Relaxed structures: Pmc21 AlInN2(110) [wurtzite (10-10)] on P21/c SrNb2O6(101)

2 cells of AlInN2(110) on 1 of SrNb2O6(101), with [001] along [010]; the film is strained by +4.1% and +1.5% in the plane and −1.6% along its normal. The learned potential PET-MAD placed the film on the substrate, for up to three pairs of terminations. DFT then relaxed up to 6 Å on each side of the interface, with the rest of the substrate held and the rest of the film rigid, and the same atoms of each slab alone.

The interface (28 Al, 28 In, 56 N, 24 Nb, 72 O and 12 Sr atoms), relaxed in r2SCAN+rVV10:
220
Lattice="5.5864 0 0 0 13.4617 0 0 0 51.2" pbc="T T F"
O 3.034 0.455 6.681
O 4.657 6.915 7.104
O 0.658 4.103 7.524
O 3.691 10.935 7.621
O 1.752 8.815 7.713
Nb 2.613 1.32 8.121
Sr 2.811 5.279 8.104
O 3.663 2.916 8.18
Nb 0.166 7.807 8.188
O 0.697 1.449 8.368
Sr 5.271 12.523 8.615
Nb 2.904 9.946 8.848
Nb 5.558 3.25 8.918
O 0.957 6.524 9.25
O 4.668 8.914 9.191
O 3.136 0.128 9.439
O 1.516 11.08 9.549
O 4.479 4.789 9.855
O 1.304 3.925 10.118
O 3.954 11.172 10.347
O 2.469 8.633 10.635
O 4.81 2.101 10.734
Nb 0.229 5.597 11.027
O 0.781 13.227 10.955
Nb 2.584 12.289 11.053
Sr 0.175 9.726 11.383
O 4.845 7.161 11.475
O 2.072 6.016 11.664
Sr 3.04 3.604 11.835
Nb 5.392 0.97 12.062
Nb 2.94 7.653 12.133
O 3.576 13.447 12.152
O 1.998 11.125 12.395
O 5.401 4.557 12.503
O 1.228 2.045 12.765
O 4.015 9.247 13.089
O 1.571 8.473 13.192
O 4.359 2.213 13.516
O 0.185 13.163 13.778
O 3.589 6.595 13.886
O 2.009 4.271 14.148
Nb 2.64 10.111 14.12
Nb 0.193 3.32 14.182
Sr 2.595 0.672 14.47
O 3.548 11.686 14.648
O 0.755 10.549 14.775
Sr 5.388 8.102 14.953
Nb 2.986 5.454 15.241
O 4.802 4.503 15.275
Nb 5.433 12.124 15.303
O 0.795 2.179 15.537
O 2.978 9.072 15.645
O 1.566 6.56 15.907
O 4.364 0.301 16.231
O 1.222 12.988 16.334
O 4.021 6.729 16.658
O 2.608 4.217 16.92
O 4.791 11.11 17.028
Nb 0.153 1.165 17.262
Nb 2.6 7.836 17.324
O 0.784 8.787 17.29
Sr 0.198 5.188 17.612
O 4.831 2.741 17.79
O 2.038 1.603 17.917
Sr 2.991 12.617 18.095
Nb 2.946 3.179 18.445
O 3.577 9.018 18.417
Nb 5.394 9.97 18.383
O 1.998 6.695 18.679
O 5.401 0.127 18.787
O 1.228 11.076 19.049
O 4.015 4.817 19.373
O 1.571 4.043 19.476
O 4.359 11.245 19.8
O 0.159 8.739 20.055
O 3.591 2.168 20.187
Nb 2.62 5.664 20.417
Nb 0.213 12.354 20.44
O 2.036 13.293 20.481
Sr 2.637 9.683 20.746
O 3.552 7.233 20.946
O 0.702 6.111 21.064
Sr 5.356 3.675 21.252
O 4.835 0.08 21.517
Nb 3.005 1.057 21.556
Nb 5.431 7.706 21.576
O 0.889 11.229 21.804
O 2.846 4.618 21.921
O 1.493 2.055 22.178
O 1.3 8.52 22.513
O 4.417 9.326 22.552
O 3.933 2.33 22.958
O 4.686 6.824 23.444
O 2.947 13.401 23.4
Nb 0.267 10.195 23.462
O 0.576 4.312 23.577
Nb 2.432 3.361 23.665
Sr 0.139 0.696 23.799
O 2.292 10.648 24.112
O 4.919 11.673 24.102
Sr 2.849 8.246 24.509
O 3.444 4.562 24.606
Nb 5.184 5.534 24.635
Nb 3.036 12.193 24.807
O 0.406 9.089 24.937
O 1.644 2.317 24.976
O 1.177 6.294 25.388
O 1.404 12.869 25.491
N 4.136 12.429 26.683
N 4.529 5.728 26.778
In 0.694 2.587 26.915
N 3.845 9.362 26.946
N 4.184 2.648 26.974
In 0.393 9.299 27.016
Al 0.528 12.628 27.01
Al 0.798 5.978 27.115
In 3.409 0.819 27.706
Al 3.579 4.251 27.673
N 1.642 4.395 27.669
N 1.38 11.086 27.688
In 3.482 7.457 27.802
Al 3.32 10.946 27.778
N 1.185 0.727 27.914
N 1.269 7.548 27.979
In 0.677 4.251 29.649
N 4.045 4.382 29.6
N 3.946 11.095 29.61
N 4.278 0.658 29.732
Al 0.621 0.824 29.719
In 0.587 10.997 29.704
N 4.325 7.406 29.781
Al 0.666 7.556 29.771
N 1.528 6.04 30.518
N 1.48 12.777 30.511
In 3.464 2.487 30.571
Al 3.454 5.918 30.592
In 3.427 9.205 30.606
Al 3.406 12.672 30.586
N 1.213 2.411 30.663
N 1.198 9.158 30.686
N 3.978 5.989 32.431
N 3.978 12.72 32.431
Al 0.631 2.484 32.508
In 0.621 5.916 32.459
Al 0.631 9.214 32.508
In 0.621 12.647 32.459
N 4.288 2.363 32.596
N 4.288 9.094 32.596
N 1.494 0.97 33.309
N 1.494 7.701 33.309
Al 3.423 0.852 33.395
In 3.415 4.149 33.443
Al 3.423 7.583 33.395
In 3.415 10.88 33.443
N 1.184 4.078 33.472
N 1.184 10.809 33.472
N 3.978 0.912 35.241
N 3.978 7.643 35.241
In 0.621 0.839 35.269
Al 0.631 4.137 35.319
In 0.621 7.569 35.269
Al 0.631 10.868 35.319
N 4.288 4.016 35.406
N 4.288 10.747 35.406
N 1.494 2.623 36.12
N 1.494 9.354 36.12
Al 3.423 2.505 36.206
Al 3.423 9.236 36.206
N 1.184 5.731 36.283
In 3.415 5.802 36.254
N 1.184 12.462 36.283
In 3.415 12.533 36.254
In 0.621 2.492 38.08
N 3.978 2.565 38.052
Al 0.631 5.79 38.13
In 0.621 9.223 38.08
N 3.978 9.296 38.052
Al 0.631 12.521 38.13
N 4.288 5.67 38.217
N 4.288 12.4 38.217
N 1.494 4.277 38.93
N 1.494 11.008 38.93
Al 3.423 4.159 39.016
Al 3.423 10.889 39.016
N 1.184 0.654 39.094
In 3.415 0.725 39.065
N 1.184 7.385 39.094
In 3.415 7.455 39.065
Al 0.647 0.705 40.935
In 0.657 4.171 40.927
N 4.002 4.233 40.865
Al 0.647 7.436 40.935
In 0.657 10.901 40.927
N 4.002 10.964 40.865
N 4.293 0.595 41.031
N 4.293 7.325 41.031
In 3.41 2.391 41.808
Al 3.423 5.816 41.788
N 1.513 5.959 41.756
In 3.41 9.122 41.808
Al 3.423 12.547 41.788
N 1.513 12.69 41.756
N 1.189 2.291 41.86
N 1.189 9.022 41.86
N 4.064 5.876 43.664
N 4.064 12.607 43.664
Al 0.701 2.358 43.778
In 0.695 5.873 43.819
Al 0.701 9.089 43.778
In 0.695 12.604 43.819
N 4.341 2.252 43.885
N 4.341 8.982 43.885
Al 3.331 0.745 44.271
Al 3.331 7.475 44.271
N 1.58 0.908 44.523
N 1.274 3.971 44.49
In 3.321 4.029 44.487
N 1.58 7.639 44.523
N 1.274 10.702 44.49
In 3.321 10.76 44.487

The strained slab of Pmc21 AlInN2(110) [wurtzite (10-10)] alone (28 Al, 28 In and 56 N atoms), relaxed in r2SCAN+rVV10:
112
Lattice="5.5864 0 0 0 13.4617 0 0 0 30.72" pbc="T T F"
In 0.51 2.599 6.626
N 4.049 2.656 6.635
N 4.363 5.715 6.589
In 0.509 9.329 6.626
N 4.049 9.387 6.634
N 4.363 12.446 6.589
Al 0.526 5.884 6.847
Al 0.525 12.615 6.847
N 1.534 4.373 7.238
N 1.534 11.104 7.238
In 3.468 0.751 7.294
Al 3.483 4.271 7.339
In 3.468 7.481 7.294
Al 3.483 11.002 7.339
N 1.252 0.756 7.457
N 1.252 7.487 7.457
Al 0.62 0.818 9.33
In 0.601 4.24 9.304
N 3.973 4.339 9.263
Al 0.619 7.549 9.33
In 0.601 10.971 9.304
N 3.973 11.07 9.264
N 4.298 0.666 9.366
N 4.298 7.397 9.366
N 1.491 6.038 10.086
N 1.491 12.769 10.086
In 3.438 2.455 10.188
Al 3.431 5.925 10.182
In 3.438 9.186 10.188
Al 3.431 12.656 10.182
N 1.196 2.399 10.257
N 1.196 9.13 10.257
N 3.966 5.98 12.027
N 3.966 12.71 12.027
Al 0.619 2.474 12.105
In 0.609 5.906 12.055
Al 0.619 9.205 12.105
In 0.609 12.637 12.055
N 4.276 2.353 12.192
N 4.276 9.084 12.192
N 1.483 0.96 12.905
N 1.483 7.691 12.905
Al 3.411 0.842 12.991
In 3.404 4.139 13.04
Al 3.411 7.573 12.991
In 3.404 10.87 13.04
N 1.172 4.068 13.068
N 1.172 10.799 13.068
N 3.966 0.902 14.838
N 3.966 7.633 14.838
In 0.609 0.829 14.866
Al 0.619 4.127 14.915
In 0.609 7.559 14.866
Al 0.619 10.858 14.915
N 4.276 4.006 15.003
N 4.276 10.737 15.003
N 1.483 2.614 15.716
N 1.483 9.345 15.716
Al 3.411 2.495 15.802
Al 3.411 9.226 15.802
N 1.172 5.722 15.879
In 3.404 5.792 15.85
N 1.172 12.452 15.879
In 3.404 12.523 15.85
N 3.966 2.555 17.648
N 3.966 9.286 17.648
In 0.609 2.482 17.676
Al 0.619 5.781 17.726
In 0.609 9.213 17.676
Al 0.619 12.511 17.726
N 4.276 5.66 17.813
N 4.276 12.391 17.813
N 1.483 4.267 18.526
N 1.483 10.998 18.526
Al 3.411 4.149 18.613
Al 3.411 10.88 18.613
N 1.172 0.644 18.69
In 3.404 0.715 18.661
N 1.172 7.375 18.69
In 3.404 7.445 18.661
Al 0.636 0.695 20.531
In 0.646 4.161 20.523
N 3.99 4.223 20.462
Al 0.636 7.426 20.531
In 0.646 10.892 20.523
N 3.99 10.954 20.462
N 4.282 0.585 20.627
N 4.282 7.316 20.627
In 3.398 2.381 21.404
Al 3.411 5.806 21.384
N 1.501 5.95 21.352
In 3.398 9.112 21.404
Al 3.411 12.537 21.384
N 1.501 12.68 21.352
N 1.178 2.282 21.456
N 1.178 9.012 21.456
N 4.052 5.867 23.261
N 4.052 12.597 23.261
Al 0.689 2.348 23.374
In 0.684 5.864 23.416
Al 0.689 9.079 23.374
In 0.684 12.594 23.416
N 4.33 2.242 23.482
N 4.33 8.973 23.482
Al 3.32 0.735 23.867
Al 3.32 7.466 23.867
N 1.568 0.899 24.119
N 1.263 3.962 24.087
In 3.309 4.019 24.083
N 1.568 7.63 24.119
N 1.263 10.692 24.087
In 3.309 10.75 24.083
